Relaxed crystal structures

TaSbO3 (F-43m), relaxed in r2SCAN+D4:
{"group": "F-43m", "cell": {"a": 10.608}, "sites": [["Sb", "16e", 0.0977, 0.0977, 0.0977], ["Ta", "16e", 0.6257, 0.6257, 0.6257], ["O", "24f", 0.3133, 0, 0], ["O", "24g", 0.9354, 0.25, 0.25]]}

TaSbO3 (C2/m), relaxed in r2SCAN+D4:
{"group": "C2/m", "cell": {"a": 9.809, "b": 3.887, "c": 9.086, "beta": 96.79}, "sites": [["Ta", "4i", 0.1278, 0, 0.4175], ["Sb", "4i", 0.3285, 0, 0.088], ["O", "4i", 0.9397, 0, 0.3692], ["O", "4i", 0.1888, 0, 0.2311], ["O", "4i", 0.67, 0, 0.4536]]}

TaSbO3 (I-4), relaxed in r2SCAN+D4:
{"group": "I-4", "cell": {"a": 7.539, "c": 10.712}, "sites": [["Sb", "8g", 0.0499, 0.204, 0.0847], ["Ta", "8g", -0.0048, 0.2506, 0.629], ["O", "4e", 0, 0, 0.3234], ["O", "8g", 0.2978, 0.3222, 0.009], ["O", "4f", 0, 0.5, 0.9332], ["O", "8g", 0.6809, 0.1833, 0.2508]]}

TaSbO3 (P1), no spin, relaxed in r2SCAN+D4:
{"group": "P1", "cell": {"a": 7.529, "b": 7.519, "c": 7.514, "alpha": 61.65, "beta": 61.26, "gamma": 59.56}, "sites": [["Sb", "1a", 0.145, 0.192, 0.023], ["Sb", "1a", 0.0746, 0.058, 0.7746], ["Sb", "1a", 0.0898, 0.6887, 0.1287], ["Sb", "1a", 0.695, 0.0764, 0.1382], ["Ta", "1a", 0.6255, 0.6034, 0.6159], ["Ta", "1a", 0.1327, 0.6191, 0.5925], ["Ta", "1a", 0.6406, 0.106, 0.6016], ["Ta", "1a", 0.6254, 0.6219, 0.0949], ["O", "1a", 0.6912, 0.2693, 0.2905], ["O", "1a", 0.3055, 0.6574, 0.2894], ["O", "1a", 0.3208, 0.2983, 0.7044], ["O", "1a", 0.3261, 0.6692, 0.6496], ["O", "1a", 0.6932, 0.3031, 0.6485], ["O", "1a", 0.6747, 0.6506, 0.3038], ["O", "1a", 0.5705, 0.9133, 0.921], ["O", "1a", 0.945, 0.5234, 0.9278], ["O", "1a", 0.9363, 0.9092, 0.5711], ["O", "1a", 0.9369, 0.5472, 0.5602], ["O", "1a", 0.5702, 0.9125, 0.5604], ["O", "1a", 0.5687, 0.5443, 0.9153]]}

TaSbO3 (P-1), relaxed in r2SCAN+D4:
{"group": "P-1", "cell": {"a": 5.305, "b": 7.628, "c": 9.992, "alpha": 77, "beta": 84.49, "gamma": 68.84}, "sites": [["Sb", "2i", 0.1859, 0.1313, 0.0901], ["Sb", "2i", 0.2301, 0.7311, 0.115], ["Ta", "2i", 0.7764, 0.2044, 0.4196], ["Ta", "2i", 0.7676, 0.7057, 0.425], ["O", "2i", 0.9348, 0.2009, 0.2453], ["O", "2i", 0.9273, 0.7318, 0.25], ["O", "2i", 0.4146, 0.3102, 0.3785], ["O", "2i", 0.4073, 0.8043, 0.3802], ["O", "2i", 0.8483, 0.9237, 0.4642], ["O", "2i", 0.8589, 0.4245, 0.4527]]}

TaSbO3 (C2/m), relaxed in r2SCAN+D4:
{"group": "C2/m", "cell": {"a": 7.805, "b": 7.669, "c": 11.827, "beta": 84.15}, "sites": [["Sb", "8j", 0.108, 0.1932, 0.0948], ["Ta", "8j", 0.8947, 0.2497, 0.3871], ["O", "8j", 0.9342, 0.237, 0.2266], ["O", "8j", 0.1346, 0.2596, 0.4278], ["O", "4i", 0.8914, 0, 0.3986], ["O", "4i", 0.3734, 0, 0.383]]}
